Relaxed point defects in Nb13Yb6C18 (R-3)

Each is one defect in a periodic cell, named by the atoms that it adds and removes. Nearby atoms may have rearranged, and its site needn't be the most stable one. Unless it was free, the lattice is the bulk crystal's, which may come from another functional.

One interstitial H atom (C18HNb13Yb6), relaxed in r2SCAN with the lattice free:
38
Lattice="0 0 7.9375 0 -8.1566 10.5833 7.0638 4.0783 10.5833" pbc="T T T"
C 1.807 -0.211 5.253
Nb 0.751 -1.79 6.535
C 2.869 1.286 7.859
Yb 1.483 -3.431 9.288
Nb 1.921 -0.245 9.326
C 0.316 -5.029 10.648
C 0.723 -1.675 10.608
C 3.597 -0.465 10.551
Yb 2.222 -5.161 11.934
Nb 2.587 -1.926 11.912
Nb 2.956 1.278 11.887
Nb 5.891 2.528 11.972
C 1.398 -3.352 13.247
C 4.508 -2.24 13.15
C 4.863 1.187 13.197
C 1.082 -6.697 13.253
Yb 3.708 -0.431 14.51
Nb 6.692 0.87 14.532
Nb 7.061 4.074 14.545
Nb 0.367 -4.957 14.557
Yb 3.351 -3.656 14.58
C 5.661 -0.735 15.842
C 5.977 2.61 15.837
C 2.196 -5.274 15.893
C 2.55 -1.847 15.94
Nb 1.167 -6.615 17.118
Nb 4.102 -5.365 17.203
Nb 4.471 -2.161 17.178
Yb 4.837 1.074 17.156
C 6.742 0.942 18.442
C 3.462 -3.622 18.539
C 6.336 -2.412 18.482
H 7.061 4.074 18.514
Nb 5.138 -3.842 19.764
Yb 5.575 -0.656 19.802
C 4.189 -5.372 21.231
Nb 6.308 -2.297 22.555
C 5.251 -3.876 23.837
